Relaxed structures: amorphous Hf27Ta27Ti24Nb22 oxide

A learned potential made each cell by melting and quenching, and DFT then relaxed it at 0 K.

A cell of the glass, with its volume free (Hf8Nb7O70Ta9Ti7), relaxed in r2SCAN+rVV10:
101
Lattice="11.03 0 0 0 11.03 0 0 0 11.03" pbc="T T T"
O 8.619 4.447 0.112
O 0.706 5.651 0.137
O 1.85 1.86 0.249
O 2.94 4.478 0.155
Ti 4.798 4.496 0.215
O 6.137 5.832 0.251
O 2.976 10.143 0.289
O 8.479 0.605 0.354
O 5.755 0.954 0.528
Ti 9.034 2.499 0.469
Nb 2.283 6.405 0.74
Hf 1.121 3.642 0.897
O 4.882 9 1.386
O 8.612 6.527 1.539
O 5.032 3.425 1.637
O 10.276 1.414 1.735
O 1.935 8.016 1.667
O 7.947 9.214 1.741
O 7.747 2.779 1.805
O 4.294 6.141 1.803
O 10.361 3.865 2.003
Ta 9.031 10.922 2.098
Nb 5.755 1.786 2.222
O 10.278 9.552 2.236
O 1.94 5.284 2.415
Hf 8.535 4.596 2.52
Ti 3.172 9.042 2.506
Ti 6.259 9.528 2.502
O 7.097 0.271 2.662
O 1.655 2.84 2.757
Hf 9.194 7.921 2.954
O 4.298 1.156 3.123
O 6.619 5.088 3.215
Nb 5.318 6.346 3.323
O 6.708 7.774 3.354
O 2.485 10.267 3.517
Hf 10.787 2.307 3.577
O 0.019 7.477 3.755
O 3.646 7.721 3.77
O 9.413 0.621 3.953
Ta 2.178 4.319 4.005
O 9.118 5.949 3.993
O 6.291 2.598 4.124
O 8.956 3.175 4.121
O 5.397 9.763 4.078
O 4.146 5.104 4.495
O 8.631 9.115 4.502
O 0.34 4.156 4.553
Hf 2.88 0.815 4.733
O 0.98 1.234 4.736
Ti 10.771 6.124 4.824
O 3.136 2.913 4.966
Ta 7.885 1.884 5.138
O 1.81 5.921 5.21
O 7.24 0.158 5.263
Hf 6.734 9.048 5.447
Hf 5.085 3.338 5.535
O 5.357 7.16 5.542
Ta 3.289 7.072 5.63
Nb 9.503 10.559 5.765
O 4.722 1.47 6.22
O 2.424 8.568 6.192
O 9.358 1.303 6.355
O 10.311 6.921 6.398
O 7.082 2.893 6.527
O 0.116 9.997 6.482
O 2.88 0.012 6.649
O 8.302 9.748 6.859
O 7.214 7.61 7.02
O 5.485 4.517 7.128
O 5.753 9.858 7.104
O 3.785 6.462 7.35
Ta 5.734 6.479 7.571
Ta 1.661 9.761 7.595
Ta 4.694 0.305 7.768
Nb 10.588 7.134 8.229
O 8.805 3.866 8.267
O 0.244 5.24 8.343
O 6.13 1.483 8.434
Ta 6.928 3.499 8.469
O 1.117 8.159 8.528
O 9.317 8.415 8.527
Nb 7.39 9.06 8.607
O 3.383 9.804 8.728
O 6.955 5.517 8.819
O 5.497 7.814 8.895
O 1.021 10.998 8.978
O 3.645 1.3 9.116
O 8.127 10.668 9.121
Ti 10.075 4.472 9.418
O 9.477 6.256 9.641
O 5.772 10.229 9.617
O 5.441 3.688 9.798
O 7.761 2.423 9.969
Ti 6.959 0.713 10.101
Ta 2.366 0.497 10.2
O 7.562 8.074 10.287
Hf 4.356 8.889 10.318
O 3.333 7.179 10.429
O 10.681 3.062 10.516
Nb 7.848 6.291 10.801

A cell of the glass, with its volume free (Hf9Nb6O69Ta8Ti8), relaxed in r2SCAN+rVV10:
100
Lattice="10.8161 0 0 0 10.8161 0 0 0 10.8161" pbc="T T T"
O 2.703 0.114 0.225
O 6.863 0.539 0.533
Nb 3.353 6.986 0.717
Hf 9.541 4.829 0.789
O 6.688 8.633 0.865
O 1.626 2.413 1.099
O 0.749 9.718 1.193
O 4.496 1.631 1.301
Ta 6.257 2.206 1.311
O 5.187 6.348 1.316
O 9.265 7.691 1.581
O 5.695 4.06 1.72
O 0.429 5.051 1.731
O 9.732 2.858 1.76
O 9.325 10.655 1.809
Hf 0.135 1.209 1.895
Ti 2.504 9.99 1.894
O 4.51 9.942 2.014
O 2.665 8.145 2.274
Ti 10.175 8.934 2.395
O 8.284 4.748 2.46
Ta 5.955 8.784 2.594
Ti 6.575 5.449 2.674
O 2.883 5.734 2.658
O 7.298 2.179 2.9
O 1.734 0.323 3.067
Ta 1.372 4.597 3.282
O 6.885 7.194 3.273
O 6.913 10.107 3.429
Ta 8.913 2.955 3.619
O 0.677 8.095 3.669
O 4.575 7.919 3.83
O 10.232 1.589 3.889
O 1.81 2.874 3.852
O 10.371 4.314 4.131
Ta 2.672 7.225 4.09
O 9.368 9.32 4.066
O 5.969 5.091 4.282
O 1.481 5.843 4.721
Ti 5.667 6.764 5.036
Nb 1.345 1.29 5.108
Nb 7.867 9.913 5.143
O 8.234 3.866 5.166
O 9.549 6.869 5.16
O 7.948 0.974 5.444
O 3.899 6.284 5.503
Nb 0.04 8.503 5.547
O 2.283 8.498 5.531
O 6.545 8.514 5.51
O 0.587 10.413 5.535
O 3.052 1.013 5.69
Ta 9.53 5.171 5.81
O 9.204 9.159 6.426
O 0.93 2.315 6.608
O 0.203 4.73 6.806
O 4.556 10.045 6.847
O 5.994 6.518 6.866
O 0.386 7.612 7.145
Ti 3.063 9.165 7.137
O 7.225 10.185 7.127
Ti 7.3 1.276 7.219
O 5.655 1.777 7.151
O 3.514 3.565 7.43
Hf 3.743 1.381 7.618
O 8.228 2.808 7.631
O 8.593 5.426 7.559
Hf 5.983 8.544 7.598
Hf 4.274 5.618 7.656
O 3.991 7.769 7.798
Ta 1.538 3.797 7.879
O 2.271 5.678 7.933
O 2.45 10.526 8.24
O 10.512 10.454 8.213
Ti 8.887 9.758 8.251
O 7.804 8.069 8.628
O 5.944 4.626 8.679
Nb 7.885 4.183 8.756
O 8.16 0.571 8.985
O 2.147 2.151 9.012
Hf 0.712 6.571 9.01
O 5.705 9.499 9.278
O 0.679 4.381 9.384
O 1.124 8.427 9.502
O 4.448 1.178 9.558
O 4.409 6.18 9.749
Hf 0.996 10.307 9.72
O 9.095 3.685 10.058
O 9.825 6.415 10.179
O 9.234 9.421 10.219
O 6.619 3.13 10.481
Hf 8.187 7.64 10.569
O 10.476 0.96 10.661
O 3.843 3.882 10.705
Ta 5.529 4.915 10.666
O 1.922 6.328 10.696
Hf 4.915 10.387 10.74
Ti 8.764 0.265 10.797
Nb 3.026 2.225 10.752
O 7.407 5.712 10.784
O 3.702 8.612 10.799

A cell of the glass, with its volume free (Hf8Nb6O67Ta8Ti8), relaxed in r2SCAN+rVV10:
97
Lattice="10.7373 0 0 0 10.7373 0 0 0 10.7373" pbc="T T T"
Ti 9.943 9.158 0.038
O 7.107 1.706 0.344
O 2.237 2.491 0.316
O 4.323 5.318 0.305
O 8.901 7.764 0.31
O 3.432 0.086 0.471
O 7.111 4.258 0.479
O 5.171 8.229 0.545
O 9.122 0.11 0.618
Ta 5.336 0.994 0.611
Ti 1.127 3.597 0.893
O 2.508 8.108 0.887
O 9.397 5.203 1.182
O 10.228 2.509 1.393
O 1.929 5.387 1.395
O 4.906 2.632 1.471
O 0.278 9.574 1.53
Ta 5.398 4.502 1.628
Nb 8.637 3.689 1.742
O 6.495 6.315 1.724
Ti 2.341 9.85 1.674
O 5.766 10.493 2.088
Nb 10.092 0.593 2.213
Nb 6.066 8.128 2.23
O 1.323 0.804 2.347
O 7.817 8.536 2.681
O 8.346 1.441 2.782
O 1.74 3.399 2.84
O 6.848 3.742 2.901
O 4.177 4.973 3.012
O 3.38 9.927 3.018
Ti 2.37 5.237 3.233
O 9.169 3.861 3.588
O 5.144 7.877 3.781
O 9.827 10.25 3.849
Nb 2.055 1.831 3.888
O 3.859 1.762 3.909
O 2.16 6.927 3.918
Hf 5.183 0.22 3.995
Ti 7.691 2.534 4.054
O 10.611 1.777 4.293
O 0.708 5.003 4.488
Hf 8.509 8.743 4.573
O 10.182 7.665 4.695
O 6.696 9.732 4.798
O 6.304 1.7 4.887
O 1.754 0.123 5.046
Ti 0.831 6.689 5.143
O 1.806 2.819 5.529
Hf 10.277 3.631 5.512
Ta 10.616 0.229 5.586
O 4.419 10.105 5.572
O 3.245 4.894 5.749
O 7.441 7.438 5.717
O 8.389 2.724 5.779
Nb 5.586 8.379 5.854
O 9.14 9.892 6.278
O 9.364 5.243 6.404
O 3.564 8.057 6.381
O 4.848 2.779 6.671
O 5.434 6.476 6.719
Hf 2.811 9.943 6.747
Ti 6.694 2.584 6.783
O 10.527 1.589 6.915
O 0.783 9.62 6.871
Ta 3.111 3.218 6.967
O 1.431 6.539 6.955
Ta 3.535 6.192 7.086
O 3.03 1.11 7.3
Hf 7.648 6.087 7.33
O 0.462 3.915 7.401
O 6.935 4.229 7.379
O 6.03 9.074 7.476
O 9.502 7.36 7.692
Ti 10.022 9.019 7.914
O 7.024 1.308 8.027
O 3.501 4.705 8.235
Hf 10.687 5.637 8.318
Ta 0.217 2.384 8.74
O 2.218 2.716 8.655
O 3.524 9.886 8.713
O 3.769 7.2 9.024
O 8.802 5.407 9.061
O 6.739 7.037 9.148
O 8.807 9.836 9.102
O 9.189 2.041 9.317
Hf 5.293 8.59 9.315
Nb 2.932 0.977 9.371
O 0.322 8.765 9.416
O 0.935 0.754 9.465
Ta 7.852 0.709 9.614
O 4.597 1.75 9.677
O 1.321 6.247 9.672
O 0.238 3.928 9.924
O 6.187 10.35 10.043
Hf 7.839 6.142 10.64
Ta 2.834 6.578 10.652

A cell of the glass, with its volume free (Hf8Nb7O70Ta9Ti7), relaxed in r2SCAN+rVV10:
101
Lattice="11.0027 0 0 0 11.0027 0 0 0 11.0027" pbc="T T T"
O 9.574 4.888 0.219
O 4.086 0.477 0.265
O 7.247 3.764 0.267
O 1.571 4.108 0.497
Ta 3.975 6.943 0.557
Ti 0.771 8.187 0.673
O 3.821 3.113 0.887
O 8.539 1.555 1.048
O 2.415 8.038 1.219
O 7.666 10.237 1.22
Ta 0.18 5.137 1.273
O 7.722 6.658 1.586
O 10.638 9.252 1.662
Ta 3.877 1.404 1.819
Nb 7.018 8.392 1.835
Hf 7.973 4.717 1.907
O 5.27 7.889 1.877
O 3.538 5.724 2.014
Ti 2.884 4.091 2.221
O 0.333 6.744 2.309
O 5.692 1.741 2.415
O 2.114 1.989 2.406
O 9.922 4.238 2.471
Hf 7.636 0.812 2.702
O 6.081 4.581 2.734
O 1.315 4.578 3.065
O 7.937 2.872 3.264
O 8.482 8.354 3.275
O 6.368 10.125 3.262
Ti 10.077 9.451 3.379
O 9.195 10.988 3.573
O 3.643 0.542 3.729
O 3.819 3.329 3.718
Ti 5.8 3.234 3.765
O 8.349 5.42 3.985
O 0.749 10.014 4.044
O 10.972 2.192 4.061
Nb 9.655 3.424 4.279
Hf 0.966 6.229 4.274
O 2.234 7.714 4.38
Hf 2.049 1.933 4.496
Hf 5.328 10.829 4.709
O 10.45 7.521 4.826
O 6.457 1.492 4.88
Nb 8.32 7.049 4.864
O 6.507 7.561 4.977
O 10.649 4.835 5.247
Ta 2.032 9.39 5.232
O 4.032 9.329 5.306
O 5.705 3.812 5.631
O 8.594 3.187 5.807
O 4.471 6.294 5.765
O 8.809 9.082 5.839
O 2.067 0.413 5.887
O 2.083 5.182 5.852
O 3.188 2.679 6.177
O 0.769 2.665 6.293
Nb 3.864 4.531 6.323
Ta 5.134 7.951 6.298
O 6.241 9.87 6.314
O 8.69 6.655 6.631
Ta 6.994 2.569 6.688
O 1.133 8.747 6.681
Hf 10.251 8.072 6.986
Ti 7.985 10.272 6.987
O 8.081 1.049 7.115
Nb 0.358 4.402 7.117
Nb 1.866 1.595 7.617
O 5.467 1.615 7.556
O 3.539 8.129 7.573
O 0.187 6.298 7.728
O 10.078 10.009 7.739
O 6.111 7.518 7.875
O 7.044 3.736 8.143
O 4.114 4.715 8.088
O 9.968 4.131 8.296
O 1.979 10.725 8.293
O 1.661 3.83 8.413
O 0.258 1.421 8.546
O 7.619 9.708 8.67
O 4.465 10.452 8.742
O 9.403 7.792 8.969
Ta 3.062 9.2 8.988
Ti 0.117 10.618 9.046
O 3.086 1.921 9.083
Ta 7.45 7.877 9.171
Nb 5.019 1.161 9.317
Hf 9.878 5.821 9.402
O 7.831 5.917 9.434
O 5.037 3.17 9.826
Hf 3.069 3.957 9.895
Ta 6.431 4.511 9.856
O 6.734 0.95 9.978
O 1.231 9.095 9.972
O 2.974 5.921 10.323
O 4.086 8.463 10.355
O 9.931 10.804 10.368
O 5.464 5.892 10.694
O 0.279 6.565 10.786
Ti 8.266 0.316 10.859
O 6.949 8.32 10.853

A cell of the glass, with its volume free (Hf9Nb6O67Ta8Ti7), relaxed in r2SCAN+rVV10:
97
Lattice="10.8729 0 0 0 10.8729 0 0 0 10.8729" pbc="T T T"
Nb 1.165 0.714 0.129
O 4.135 7.315 0.087
O 2.938 0.172 0.228
O 7.504 2.957 0.215
O 7.468 0.47 0.364
O 1.706 7.781 0.431
Ta 10.623 8.377 0.645
O 8.922 9.374 0.651
Nb 6.773 9.5 0.84
Nb 9.286 0.443 1.437
O 1.281 1.971 1.455
O 8.065 5.453 1.518
O 0.145 10.36 1.532
O 5.249 10.426 1.506
Ti 3.196 7.064 1.725
Ta 2.477 3.69 1.754
Ti 3.691 0.397 1.91
O 0.821 4.734 1.865
O 3.533 5.312 1.857
O 7.034 8.031 1.909
O 10.121 7.385 2.243
O 3.64 2.213 2.382
O 7.853 10.617 2.639
O 4.393 7.945 2.692
O 9.774 1.619 2.752
O 2.636 10.123 2.797
Hf 8.195 6.809 2.977
O 1.774 7.341 2.977
Hf 0.508 5.722 3.527
O 2.231 4.447 3.975
Ta 1.465 9.106 4.022
O 6.559 6.641 4.218
O 5.805 9.555 4.187
O 10.603 3.828 4.356
O 9.412 5.967 4.387
Nb 5.066 7.703 4.41
Ta 7.572 10.03 4.436
O 7.663 3.839 4.532
O 8.552 8.458 4.457
O 0.457 10.617 4.456
Hf 10.608 1.71 4.609
O 0.357 7.757 4.943
O 8.772 0.621 5.033
O 3.91 6.363 5.019
O 2.862 8.836 5.178
O 1.579 2.167 5.383
O 4.643 3.024 5.38
Ta 2.797 3.537 5.539
Ti 9.236 4.328 5.547
Ti 6.448 3.677 5.799
O 3.782 0.359 5.892
O 9.556 2.504 6.22
Hf 9.625 7.658 6.17
O 7.088 10.269 6.332
O 4.949 8.33 6.374
O 6.71 1.987 6.595
O 2.424 4.951 6.775
O 5.476 5.109 6.82
O 9.991 5.687 6.751
Ti 3.384 9.747 6.768
O 7.776 4.492 6.922
O 9.531 9.701 6.853
Nb 8.572 0.768 7.016
Hf 3.958 6.457 7.026
Hf 4.814 1.43 7.213
O 7.708 7.511 7.18
O 1.68 10.157 7.372
O 3.289 2.667 7.57
O 10.782 7.8 7.91
Hf 6.364 9.062 7.918
O 4.743 10.348 8.019
O 10.253 0.776 8.053
Ta 6.853 5.864 8.068
O 2.914 7.957 8.108
Ti 0.128 9.731 8.105
O 0.372 3.821 8.175
O 5.519 7.177 8.415
O 8.433 2.363 8.549
O 7.526 0.015 8.575
Hf 10.438 5.796 8.748
Hf 2.333 3.88 8.87
O 3.665 5.502 8.917
Ti 10.338 2.485 9.071
O 5.43 1.842 9.183
O 8.454 5.982 9.17
O 1.259 1.935 9.524
O 6.416 4.844 9.648
O 1.373 5.698 9.619
Ta 7.142 1.593 9.74
Ta 2.779 7.041 9.737
O 6.486 8.98 9.997
O 0.397 9.803 9.955
O 9.779 4.107 10.116
O 10.169 7.107 10.362
O 9.93 1.372 10.745
Nb 8.032 4.693 10.718
O 2.803 3.618 10.812
